Relaxed structures: IrCu3Al6

In IrCu3Al6, every Ir atom was replaced by Co or Pt. Each began in the structure of IrCu3Al6, and the atoms and the lattice relaxed within its symmetry.

IrCu3Al6 (P3m1), relaxed in PBEsol (VASP):
{"group": "P3m1", "cell": {"a": 4.151, "c": 9.975}, "sites": [["Al", "1a", 0, 0, 0.2521], ["Al", "1a", 0, 0, 0.7517], ["Al", "1b", "1/3", "2/3", 0.3957], ["Al", "1b", "1/3", "2/3", 0.8959], ["Al", "1c", "2/3", "1/3", 0.0504], ["Al", "1c", "2/3", "1/3", 0.576], ["Cu", "1a", 0, 0, 0.4987], ["Cu", "1b", "1/3", "2/3", 0.1528], ["Cu", "1b", "1/3", "2/3", 0.645], ["Ir", "1a", 0, 0, 0.0008]]}

IrCu3Al6 (P3m1), relaxed in r2SCAN-L (VASP):
{"group": "P3m1", "cell": {"a": 4.158, "c": 10.0}, "sites": [["Al", "1a", 0, 0, 0.2522], ["Al", "1a", 0, 0, 0.7512], ["Al", "1b", "1/3", "2/3", 0.3961], ["Al", "1b", "1/3", "2/3", 0.896], ["Al", "1c", "2/3", "1/3", 0.0491], ["Al", "1c", "2/3", "1/3", 0.5762], ["Cu", "1a", 0, 0, 0.4973], ["Cu", "1b", "1/3", "2/3", 0.1545], ["Cu", "1b", "1/3", "2/3", 0.6463], ["Ir", "1a", 0, 0, 0.0001]]}

CoCu3Al6 (P3m1), relaxed in r2SCAN (VASP):
{"group": "P3m1", "cell": {"a": 4.079, "c": 9.826}, "sites": [["Al", "1a", 0, 0, 0.2441], ["Al", "1a", 0, 0, 0.7603], ["Al", "1b", "1/3", "2/3", 0.3951], ["Al", "1b", "1/3", "2/3", 0.9013], ["Al", "1c", "2/3", "1/3", 0.0449], ["Al", "1c", "2/3", "1/3", 0.5763], ["Co", "1a", 0, 0, 0.0021], ["Cu", "1a", 0, 0, 0.4979], ["Cu", "1b", "1/3", "2/3", 0.1485], ["Cu", "1b", "1/3", "2/3", 0.6485]]}

CoCu3Al6 (P3m1), relaxed in PBEsol (VASP):
{"group": "P3m1", "cell": {"a": 4.079, "c": 9.822}, "sites": [["Al", "1a", 0, 0, 0.2445], ["Al", "1a", 0, 0, 0.7605], ["Al", "1b", "1/3", "2/3", 0.3946], ["Al", "1b", "1/3", "2/3", 0.9007], ["Al", "1c", "2/3", "1/3", 0.0455], ["Al", "1c", "2/3", "1/3", 0.5766], ["Co", "1a", 0, 0, 0.0024], ["Cu", "1a", 0, 0, 0.4987], ["Cu", "1b", "1/3", "2/3", 0.1478], ["Cu", "1b", "1/3", "2/3", 0.6477]]}

CoCu3Al6 (P3m1), relaxed in r2SCAN-L (VASP):
{"group": "P3m1", "cell": {"a": 4.083, "c": 9.842}, "sites": [["Al", "1a", 0, 0, 0.2444], ["Al", "1a", 0, 0, 0.7602], ["Al", "1b", "1/3", "2/3", 0.3951], ["Al", "1b", "1/3", "2/3", 0.9013], ["Al", "1c", "2/3", "1/3", 0.0442], ["Al", "1c", "2/3", "1/3", 0.5764], ["Co", "1a", 0, 0, 0.002], ["Cu", "1a", 0, 0, 0.4972], ["Cu", "1b", "1/3", "2/3", 0.149], ["Cu", "1b", "1/3", "2/3", 0.6492]]}

PtCu3Al6 (P3m1), relaxed in r2SCAN (VASP):
{"group": "P3m1", "cell": {"a": 4.157, "c": 10.008}, "sites": [["Al", "1a", 0, 0, 0.2514], ["Al", "1a", 0, 0, 0.7453], ["Al", "1b", "1/3", "2/3", 0.3963], ["Al", "1b", "1/3", "2/3", 0.8939], ["Al", "1c", "2/3", "1/3", 0.0662], ["Al", "1c", "2/3", "1/3", 0.575], ["Cu", "1a", 0, 0, 0.4948], ["Cu", "1b", "1/3", "2/3", 0.1547], ["Cu", "1b", "1/3", "2/3", 0.6473], ["Pt", "1a", 0, 0, 0.9942]]}

PtCu3Al6 (P3m1), relaxed in PBEsol (VASP):
{"group": "P3m1", "cell": {"a": 4.157, "c": 9.995}, "sites": [["Al", "1a", 0, 0, 0.252], ["Al", "1a", 0, 0, 0.7458], ["Al", "1b", "1/3", "2/3", 0.3957], ["Al", "1b", "1/3", "2/3", 0.8933], ["Al", "1c", "2/3", "1/3", 0.0664], ["Al", "1c", "2/3", "1/3", 0.575], ["Cu", "1a", 0, 0, 0.4958], ["Cu", "1b", "1/3", "2/3", 0.1535], ["Cu", "1b", "1/3", "2/3", 0.6463], ["Pt", "1a", 0, 0, 0.9953]]}

PtCu3Al6 (P3m1), relaxed in r2SCAN-L (VASP):
{"group": "P3m1", "cell": {"a": 4.159, "c": 10.04}, "sites": [["Al", "1a", 0, 0, 0.2514], ["Al", "1a", 0, 0, 0.7446], ["Al", "1b", "1/3", "2/3", 0.3964], ["Al", "1b", "1/3", "2/3", 0.8932], ["Al", "1c", "2/3", "1/3", 0.068], ["Al", "1c", "2/3", "1/3", 0.575], ["Cu", "1a", 0, 0, 0.4937], ["Cu", "1b", "1/3", "2/3", 0.1559], ["Cu", "1b", "1/3", "2/3", 0.648], ["Pt", "1a", 0, 0, 0.9929]]}
